Relaxed structures: P63/mmc CuAlO2(10-10) on F-43m InP(100)

2 cells of CuAlO2(10-10) on 4 of InP(100), with [1-210] along [001]; the film is strained by +4.2% and +3.9% in the plane and −2.0% along its normal. The learned potential PET-MAD placed the film on the substrate, for up to three pairs of terminations. DFT then relaxed up to 6 Å on each side of the interface, with the rest of the substrate held and the rest of the film rigid, and the same atoms of each slab alone.

The interface (32 Al, 32 Cu, 32 In, 64 O and 32 P atoms), relaxed in r2SCAN+rVV10:
192
Lattice="4.162 4.162 0 -8.3241 8.3241 0 0 0 56" pbc="T T F"
In -0.001 0.005 6.986
In -4.163 4.167 6.986
P 0.001 2.387 7.194
P 0.001 5.946 7.191
P -4.161 6.549 7.194
P -4.161 10.108 7.191
In -2.08 6.242 8.746
In 2.078 6.243 8.747
In -6.242 10.404 8.746
In -2.084 10.405 8.747
P -2.088 4.161 10.234
P 2.088 4.16 10.235
P -6.25 8.323 10.234
P -2.074 8.322 10.235
In 0 0 11.698
In -4.162 4.162 11.698
In 0 4.162 11.698
In -4.162 8.324 11.698
P 0 2.081 13.17
P -4.162 6.243 13.17
P 0 6.243 13.17
P -4.162 10.405 13.17
In -2.081 2.081 14.641
In 2.081 2.081 14.641
In -6.243 6.243 14.641
In -2.081 6.243 14.641
P -2.081 4.162 16.113
P 2.081 4.162 16.113
P -6.243 8.324 16.113
P -2.081 8.324 16.113
In 0 0 17.584
In -4.162 4.162 17.584
In 0 4.162 17.584
In -4.162 8.324 17.584
P 0 2.081 19.056
P -4.162 6.243 19.056
P 0 6.243 19.056
P -4.162 10.405 19.056
In -2.081 2.081 20.527
In 2.081 2.081 20.527
In -6.243 6.243 20.527
In -2.081 6.243 20.527
P -2.081 4.162 21.999
P 2.081 4.162 21.999
P -6.243 8.324 21.999
P -2.081 8.324 21.999
In 0 0 23.47
In -4.162 4.162 23.47
In 0 4.162 23.47
In -4.162 8.324 23.47
P -0.085 2.107 24.902
P -4.089 10.385 24.879
P -4.112 6.245 24.98
P -0.022 6.243 25.019
In 2.082 2.122 26.179
In -2.045 10.344 26.426
In -2.093 2.151 26.511
In -2.088 6.278 26.59
P -6.64 8.399 27.664
P 2.446 4.056 27.829
P -2.303 4.189 28.14
P -1.95 8.399 28.178
In -4.366 8.65 28.425
In 0.098 3.954 28.464
Cu -4.139 12.037 29.165
O 2.233 5.935 30.524
O -3.023 11.185 30.543
Cu 1.854 2.328 30.576
O 0.388 3.631 30.633
O -5.134 9.215 30.569
Al -1.333 3.203 31.38
Al 0.848 5.324 31.419
Al -5.702 7.613 31.407
Al -3.526 9.691 31.428
O -1.029 5.081 32.067
O -3.801 7.839 32.112
Cu -2.412 6.46 32.218
O 0.99 7.215 32.238
O -1.712 9.928 32.184
Cu -0.351 8.563 32.308
O -0.684 2.636 33.027
O 1.413 4.709 33.048
O -6.272 8.241 33.023
O -4.183 10.304 33.032
Cu 0.71 1.31 33.064
Cu 2.75 3.32 33.069
Al -0.361 4.397 33.788
Al 1.706 6.502 33.814
Al -4.496 8.538 33.798
Al -2.413 10.62 33.815
O -2.09 4.077 34.605
Cu -3.46 5.445 34.596
O -0.031 6.133 34.603
O -4.84 6.812 34.596
Cu -1.398 7.502 34.598
O -2.764 8.88 34.599
Cu 1.729 2.312 35.408
O 0.353 3.685 35.41
Cu 3.81 4.399 35.4
O 2.428 5.777 35.412
O -5.214 9.258 35.406
O -3.132 11.34 35.407
Al -1.392 3.354 36.212
Al 0.689 5.435 36.212
Al -5.554 7.516 36.21
Al -3.473 9.597 36.21
O -1.054 5.111 37.015
Cu -2.43 6.478 37.02
O 1.027 7.192 37.015
O -3.808 7.841 37.015
Cu -0.349 8.559 37.02
O -1.727 9.922 37.015
Cu 0.691 1.276 37.811
O -0.686 2.639 37.814
Cu 2.772 3.357 37.811
O 1.395 4.721 37.814
O -6.257 8.232 37.812
O -4.176 10.313 37.812
Al -0.352 4.394 38.617
Al 1.729 6.475 38.617
Al -4.513 8.556 38.615
Al -2.432 10.637 38.615
O -2.095 4.07 39.42
Cu -3.471 5.437 39.425
O -0.014 6.151 39.42
O -4.848 6.801 39.42
Cu -1.39 7.518 39.425
O -2.767 8.882 39.42
Cu 1.731 2.316 40.216
O 0.354 3.68 40.219
Cu 3.812 4.397 40.216
O 2.435 5.761 40.219
O -5.217 9.273 40.217
O -3.136 11.354 40.217
Al -1.392 3.354 41.022
Al 0.689 5.435 41.022
Al -5.554 7.516 41.02
Al -3.473 9.597 41.02
O -1.054 5.111 41.826
Cu -2.43 6.478 41.83
O 1.027 7.192 41.826
O -3.808 7.841 41.825
Cu -0.349 8.559 41.83
O -1.727 9.922 41.825
Cu 0.691 1.276 42.621
O -0.686 2.639 42.624
Cu 2.772 3.357 42.621
O 1.395 4.721 42.624
O -6.257 8.232 42.623
O -4.176 10.313 42.623
Al -0.352 4.394 43.427
Al 1.729 6.475 43.427
Al -4.513 8.556 43.426
Al -2.432 10.637 43.426
O -2.086 4.05 44.226
Cu -3.471 5.437 44.231
O -0.005 6.131 44.226
O -4.859 6.819 44.226
Cu -1.39 7.518 44.231
O -2.777 8.9 44.226
Cu 1.731 2.316 45.057
O 0.369 3.673 45.053
Cu 3.812 4.397 45.057
O 2.45 5.754 45.053
O -5.232 9.278 45.051
O -3.151 11.359 45.051
Al -1.372 3.333 45.843
Al 0.708 5.414 45.843
Al -5.575 7.537 45.841
Al -3.494 9.618 45.841
O -1.067 5.11 46.564
Cu -2.432 6.478 46.557
O 1.014 7.191 46.564
O -3.799 7.841 46.564
Cu -0.351 8.559 46.557
O -1.718 9.922 46.564
Cu 0.689 1.275 47.426
Cu 2.77 3.356 47.426
O -0.705 2.667 47.561
O 1.376 4.748 47.561
O -6.24 8.205 47.558
O -4.159 10.286 47.558
Al -0.542 4.584 48.237
Al 1.539 6.665 48.237
Al -4.326 8.366 48.237
Al -2.245 10.447 48.237
O -2.143 4.103 48.992
Cu -3.474 5.435 48.977
O -0.062 6.184 48.992
O -4.807 6.765 48.992
Cu -1.393 7.517 48.977
O -2.726 8.846 48.992

The strained slab of P63/mmc CuAlO2(10-10) alone (32 Al, 32 Cu and 64 O atoms), relaxed in r2SCAN+rVV10:
128
Lattice="4.162 4.162 0 -8.3241 8.3241 0 0 0 32" pbc="T T F"
O 0.399 3.662 6.837
O 2.481 5.742 6.837
O -5.26 9.321 6.836
O -3.179 11.402 6.836
Cu 1.732 2.329 6.871
Cu 3.813 4.41 6.871
Al -1.197 3.177 7.595
Al 0.884 5.258 7.595
Al -5.744 7.725 7.594
Al -3.663 9.806 7.594
O -1.035 5.098 8.269
O 1.046 7.178 8.27
O -3.823 7.886 8.268
O -1.743 9.967 8.268
Cu -2.429 6.492 8.416
Cu -0.348 8.573 8.416
Cu 0.692 1.289 9.264
O -0.675 2.655 9.261
Cu 2.773 3.37 9.264
O 1.405 4.737 9.261
O -6.265 8.246 9.26
O -4.184 10.328 9.26
Al -0.372 4.433 9.98
Al 1.709 6.515 9.98
Al -4.487 8.55 9.978
Al -2.406 10.63 9.978
O -2.11 4.092 10.771
Cu -3.47 5.451 10.772
O -0.029 6.173 10.771
O -4.83 6.81 10.77
Cu -1.389 7.532 10.772
O -2.749 8.891 10.77
Cu 1.733 2.33 11.587
O 0.345 3.716 11.595
Cu 3.814 4.411 11.587
O 2.425 5.797 11.595
O -5.204 9.267 11.593
O -3.123 11.348 11.593
Al -1.39 3.37 12.393
Al 0.691 5.451 12.393
Al -5.551 7.532 12.391
Al -3.47 9.613 12.391
O -1.052 5.127 13.196
Cu -2.428 6.494 13.201
O 1.029 7.208 13.196
O -3.805 7.857 13.196
Cu -0.347 8.575 13.201
O -1.724 9.938 13.196
Cu 0.693 1.292 13.992
O -0.684 2.656 13.995
Cu 2.774 3.373 13.992
O 1.397 4.737 13.995
O -6.255 8.248 13.993
O -4.174 10.329 13.993
Al -0.349 4.41 14.798
Al 1.732 6.491 14.798
Al -4.511 8.572 14.796
Al -2.43 10.653 14.796
O -2.092 4.087 15.601
Cu -3.468 5.453 15.606
O -0.011 6.168 15.601
O -4.846 6.817 15.601
Cu -1.387 7.534 15.606
O -2.765 8.898 15.601
Cu 1.733 2.332 16.397
O 0.357 3.696 16.401
Cu 3.814 4.413 16.397
O 2.438 5.777 16.401
O -5.214 9.289 16.398
O -3.133 11.37 16.398
Al -1.39 3.37 17.203
Al 0.691 5.451 17.203
Al -5.551 7.532 17.201
Al -3.47 9.613 17.201
O -1.052 5.127 18.007
Cu -2.428 6.494 18.011
O 1.029 7.208 18.007
O -3.805 7.857 18.006
Cu -0.347 8.575 18.011
O -1.724 9.938 18.006
Cu 0.693 1.292 18.802
O -0.684 2.656 18.806
Cu 2.774 3.373 18.802
O 1.397 4.737 18.806
O -6.255 8.248 18.804
O -4.174 10.329 18.804
Al -0.349 4.41 19.608
Al 1.732 6.491 19.608
Al -4.511 8.572 19.607
Al -2.43 10.653 19.607
O -2.083 4.066 20.407
Cu -3.468 5.453 20.412
O -0.002 6.147 20.407
O -4.856 6.836 20.407
Cu -1.387 7.534 20.412
O -2.775 8.917 20.407
Cu 1.734 2.332 21.238
O 0.371 3.689 21.234
Cu 3.815 4.413 21.238
O 2.452 5.77 21.234
O -5.23 9.294 21.232
O -3.149 11.375 21.232
Al -1.37 3.349 22.024
Al 0.711 5.431 22.024
Al -5.573 7.553 22.022
Al -3.492 9.634 22.022
O -1.065 5.126 22.745
Cu -2.43 6.494 22.738
O 1.016 7.207 22.745
O -3.797 7.858 22.745
Cu -0.349 8.575 22.738
O -1.716 9.939 22.745
Cu 0.692 1.291 23.607
Cu 2.773 3.372 23.607
O -0.703 2.683 23.742
O 1.378 4.764 23.742
O -6.237 8.221 23.739
O -4.156 10.302 23.739
Al -0.54 4.6 24.419
Al 1.541 6.681 24.419
Al -4.323 8.382 24.418
Al -2.242 10.463 24.418
O -2.141 4.119 25.173
Cu -3.471 5.452 25.159
O -0.06 6.2 25.173
O -4.805 6.781 25.173
Cu -1.39 7.533 25.159
O -2.724 8.862 25.173

The interface (32 Al, 32 Cu, 32 In, 64 O and 32 P atoms), relaxed in r2SCAN+rVV10:
192
Lattice="4.162 4.162 0 -8.3241 8.3241 0 0 0 57.6" pbc="T T F"
P 0.004 6.188 7.271
P -4.158 10.35 7.271
In -1.606 6.25 9.093
In 1.603 6.253 9.103
In -5.768 10.412 9.093
In -2.56 10.415 9.103
P -2.086 4.17 10.504
P 2.081 4.167 10.501
P -6.248 8.332 10.504
P -2.081 8.329 10.501
In -0.003 0.025 12
In -0.002 4.137 11.995
In -4.165 4.187 12
In -4.164 8.3 11.995
P 0 2.081 13.464
P -4.162 6.243 13.464
P 0 6.243 13.464
P -4.162 10.405 13.464
In -2.081 2.081 14.935
In 2.081 2.081 14.935
In -6.243 6.243 14.935
In -2.081 6.243 14.935
P -2.081 4.162 16.407
P 2.081 4.162 16.407
P -6.243 8.324 16.407
P -2.081 8.324 16.407
In 0 0 17.878
In -4.162 4.162 17.878
In 0 4.162 17.878
In -4.162 8.324 17.878
P 0 2.081 19.35
P -4.162 6.243 19.35
P 0 6.243 19.35
P -4.162 10.405 19.35
In -2.081 2.081 20.822
In 2.081 2.081 20.822
In -6.243 6.243 20.822
In -2.081 6.243 20.822
P -2.081 4.162 22.293
P 2.081 4.162 22.293
P -6.243 8.324 22.293
P -2.081 8.324 22.293
In 0 0 23.765
In -4.162 4.162 23.765
In 0 4.162 23.765
In -4.162 8.324 23.765
P 0 2.081 25.236
P -4.162 6.243 25.236
P 0 6.243 25.236
P -4.162 10.405 25.236
In -2.063 2.125 26.698
In -2.094 6.251 26.74
In -6.242 10.37 26.693
In -2.08 10.373 26.705
P 1.812 4.147 28.123
P -2.023 4.171 28.218
P -6.124 8.275 28.233
P -2.08 8.358 28.242
In 4.034 4.285 29.124
In -0.115 5.181 29.674
In 0.05 8.052 29.714
In -4.051 7.759 29.755
P -0.027 1.5 31.16
P -3.439 5.802 31.275
O 0.32 4.37 31.648
O -4.608 8.855 31.716
O -1.448 2.156 31.752
Cu -6.247 9.88 31.791
O -2.458 10.753 31.756
Cu -3.765 12.042 31.8
Al -5.065 7.164 32.647
Al 1.105 5.582 32.725
Al -1.001 3.651 32.757
Al -3.136 9.455 32.771
O -2.744 3.116 33.497
Cu -4.139 4.386 33.621
Cu -2.059 6.506 33.628
O -3.416 7.802 33.596
O -0.664 5.251 33.651
O -5.548 5.609 33.673
Cu 1.075 1.245 34.169
O -0.269 2.755 34.245
Cu 3.156 3.365 34.19
O 1.839 4.793 34.217
O -5.89 8.126 34.239
O -3.875 10.271 34.276
Al -2.001 2.361 35.122
Al -6.248 6.455 35.144
Al -4.196 8.526 35.133
Al 0.061 4.445 35.157
O -1.695 4.077 35.941
O 0.421 6.163 35.934
Cu -1.017 7.535 35.924
Cu -3.098 5.446 35.955
O -4.493 6.806 35.958
O -2.441 8.892 35.96
Cu 0.043 0.252 36.711
O -1.313 1.622 36.712
Cu 2.098 2.312 36.715
O 0.759 3.706 36.724
O -6.945 7.192 36.73
O -4.878 9.267 36.729
Al -1.014 3.364 37.541
Al 1.067 5.445 37.541
Al -5.175 7.526 37.539
Al -3.094 9.607 37.539
O -2.757 3.04 38.344
Cu -4.133 4.407 38.349
O -0.676 5.121 38.344
O -5.51 5.77 38.344
Cu -2.052 6.488 38.349
O -3.429 7.851 38.344
Cu 1.069 1.286 39.139
O -0.308 2.65 39.143
Cu 3.15 3.367 39.139
O 1.773 4.731 39.143
O -5.879 8.242 39.141
O -3.798 10.323 39.141
Al -2.054 2.323 39.946
Al 0.027 4.404 39.946
Al -6.216 6.485 39.944
Al -4.135 8.566 39.944
O -1.716 4.08 40.749
O 0.365 6.162 40.749
O -4.47 6.811 40.749
O -2.389 8.892 40.749
Cu -3.092 5.447 40.754
Cu -1.011 7.528 40.754
Cu 0.028 0.245 41.545
O -1.348 1.609 41.548
Cu 2.11 2.326 41.545
O 0.733 3.69 41.548
O -6.919 7.202 41.546
O -4.838 9.283 41.546
Al -5.175 7.526 42.349
Al -3.094 9.607 42.349
Al -1.014 3.364 42.351
Al 1.067 5.445 42.351
O -2.757 3.04 43.154
Cu -4.133 4.407 43.159
O -0.676 5.121 43.154
O -5.51 5.77 43.154
Cu -2.052 6.488 43.159
O -3.429 7.851 43.154
Cu 1.069 1.286 43.95
Cu 3.15 3.367 43.95
O -0.308 2.65 43.953
O 1.773 4.731 43.953
O -5.879 8.242 43.951
O -3.798 10.323 43.951
Al -2.054 2.323 44.756
Al 0.027 4.404 44.756
Al -6.216 6.485 44.754
Al -4.135 8.566 44.754
O -1.707 4.06 45.555
Cu -3.092 5.447 45.56
O 0.374 6.141 45.555
O -4.48 6.83 45.555
Cu -1.011 7.528 45.56
O -2.399 8.911 45.555
Cu 0.029 0.245 46.385
O -1.333 1.602 46.382
Cu 2.11 2.326 46.385
O 0.748 3.683 46.382
O -6.935 7.207 46.38
O -4.854 9.288 46.38
Al -0.994 3.343 47.172
Al 1.087 5.424 47.172
Al -5.197 7.547 47.17
Al -3.116 9.628 47.17
O -2.77 3.039 47.893
Cu -4.135 4.407 47.886
O -0.689 5.12 47.893
O -5.502 5.77 47.893
Cu -2.054 6.488 47.886
O -3.421 7.851 47.893
Cu 1.068 1.285 48.755
Cu 3.149 3.366 48.755
O -0.327 2.677 48.89
O 1.754 4.758 48.89
O -5.861 8.215 48.887
O -3.78 10.296 48.887
Al -2.245 2.513 49.566
Al -0.164 4.594 49.566
Al -6.028 6.295 49.566
Al -3.947 8.376 49.566
O -1.765 4.113 50.321
Cu -3.095 5.446 50.306
O 0.316 6.194 50.321
O -4.429 6.775 50.321
Cu -1.014 7.527 50.306
O -2.348 8.856 50.321
